Relaxed surfaces of RaMo6O12 (I4/m)

Miller indices refer to the conventional cell with roughly a = 10.2 Å, c = 8.8 Å. A slab's termination, or an adsorbate's site, needn't be the most stable one. Unless it was free, the lattice is the bulk crystal's, which may come from another functional.

A (100) slab with CO added as an adsorbate (CMo24O49Ra4), relaxed in RPBE with the first 47 atoms held:
78
Lattice="8.9595 0 0 0 10.3884 0 0 0 26.3084" pbc="T T F"
Ra 1.795 0.279 6.882
O 4.508 3.446 7.068
O 1.532 3.274 7.258
O 7.501 3.485 7.325
O 3.044 8.313 7.871
O 0.141 8.529 7.878
O 0.142 5.584 8.289
O 6.001 8.355 8.309
Mo 0.023 3.319 8.417
Mo 7.759 7.031 8.429
O -0.001 1.266 8.477
Mo 3.262 3.604 8.538
Mo 5.767 3.632 8.547
O 3.047 5.655 8.495
O 6.018 5.711 8.506
Mo 1.488 7.106 8.537
Mo 4.481 7.139 8.68
O 2.942 1.595 8.784
O 6.07 1.645 8.771
O 1.507 3.604 9.89
O 7.489 3.611 9.92
Mo 0.008 8.573 9.999
O 1.52 9.961 10
Mo 1.258 1.607 10.14
Mo 7.694 1.571 10.079
Mo 4.521 1.898 10.1
O 7.436 9.943 10.112
O 4.508 3.977 10.166
O 4.447 10.112 10.186
Mo 3.08 8.556 10.267
Mo 5.714 8.653 10.342
O 7.401 7.275 10.36
O 1.43 7.151 10.517
O 4.423 7.004 10.67
O 2.941 1.784 11.506
O 6.019 1.753 11.497
O 8.952 1.666 11.627
Ra 2.512 5.149 11.943
Ra 6.447 5.239 11.865
O 0.007 8.723 12.182
O 2.94 8.636 12.312
O 6.018 8.604 12.302
O 4.536 3.385 13.139
O 7.53 3.238 13.291
O 1.559 3.113 13.449
Mo 3.245 1.735 13.466
Mo 5.88 1.833 13.542
O 4.512 0.272 13.626
O 4.453 6.416 13.638
O 1.529 0.442 13.701
Mo 4.432 8.492 13.733
Mo 1.257 8.832 13.724
Mo 7.705 8.804 13.659
O 7.462 0.44 13.757
Mo 0.027 1.867 13.818
O 1.509 6.806 13.864
O 7.419 6.815 13.879
O 2.921 8.751 15.034
O 5.99 8.796 15.018
Mo 4.47 3.252 15.129
O 8.831 4.878 15.246
Mo 7.536 3.317 15.273
O 2.981 4.706 15.33
O 5.925 4.744 15.303
Mo 3.19 6.744 15.251
Mo 5.718 6.772 15.256
Mo 8.935 7.012 15.345
O 8.953 9.106 15.328
O 2.944 2.046 15.463
Mo 1.217 3.357 15.595
O 8.794 1.769 15.853
O 5.92 2.098 15.912
O 1.451 6.881 16.447
O 7.423 7.069 16.505
O 4.471 6.943 16.719
Ra 7.186 10.14 16.943
C 1.065 3.437 17.591
O 0.956 3.379 18.757

A (100) slab with CO added as an adsorbate (CMo24O49Ra4), relaxed in RPBE with the first 47 atoms held:
78
Lattice="8.9595 0 0 0 10.3884 0 0 0 26.3084" pbc="T T F"
Ra 1.795 0.279 6.882
O 4.508 3.446 7.068
O 1.532 3.274 7.258
O 7.501 3.485 7.325
O 3.044 8.313 7.871
O 0.141 8.529 7.878
O 0.142 5.584 8.289
O 6.001 8.355 8.309
Mo 0.023 3.319 8.417
Mo 7.759 7.031 8.429
O -0.001 1.266 8.477
Mo 3.262 3.604 8.538
Mo 5.767 3.632 8.547
O 3.047 5.655 8.495
O 6.018 5.711 8.506
Mo 1.488 7.106 8.537
Mo 4.481 7.139 8.68
O 2.942 1.595 8.784
O 6.07 1.645 8.771
O 1.507 3.604 9.89
O 7.489 3.611 9.92
Mo 0.008 8.573 9.999
O 1.52 9.961 10
Mo 1.258 1.607 10.14
Mo 7.694 1.571 10.079
Mo 4.521 1.898 10.1
O 7.436 9.943 10.112
O 4.508 3.977 10.166
O 4.447 10.112 10.186
Mo 3.08 8.556 10.267
Mo 5.714 8.653 10.342
O 7.401 7.275 10.36
O 1.43 7.151 10.517
O 4.423 7.004 10.67
O 2.941 1.784 11.506
O 6.019 1.753 11.497
O 8.952 1.666 11.627
Ra 2.512 5.149 11.943
Ra 6.447 5.239 11.865
O 0.007 8.723 12.182
O 2.94 8.636 12.312
O 6.018 8.604 12.302
O 4.536 3.385 13.139
O 7.53 3.238 13.291
O 1.559 3.113 13.449
Mo 3.245 1.735 13.466
Mo 5.88 1.833 13.542
O 4.513 0.276 13.622
O 4.452 6.411 13.64
O 1.523 0.445 13.697
Mo 4.439 8.49 13.708
Mo 1.264 8.817 13.73
Mo 7.702 8.784 13.669
O 7.44 0.428 13.802
Mo 8.952 1.816 13.81
O 1.47 6.777 13.888
O 7.452 6.785 13.919
O 2.892 8.743 15.039
O 6.016 8.794 15.025
Mo 4.48 3.249 15.128
Mo 7.472 3.282 15.271
O 2.942 4.678 15.301
O 5.912 4.733 15.313
Mo 3.192 6.754 15.259
Mo 5.699 6.784 15.268
O 8.958 9.124 15.331
Mo 1.201 3.357 15.379
Mo 8.937 7.071 15.391
O 2.961 2.031 15.503
O 8.819 4.803 15.521
O 8.819 1.859 15.929
O 5.917 2.074 15.934
O 1.46 6.904 16.484
O 7.427 7.112 16.55
O 4.449 6.941 16.739
Ra 7.147 10.101 16.954
C 3.82 9.979 18.318
O 2.718 9.935 18.595
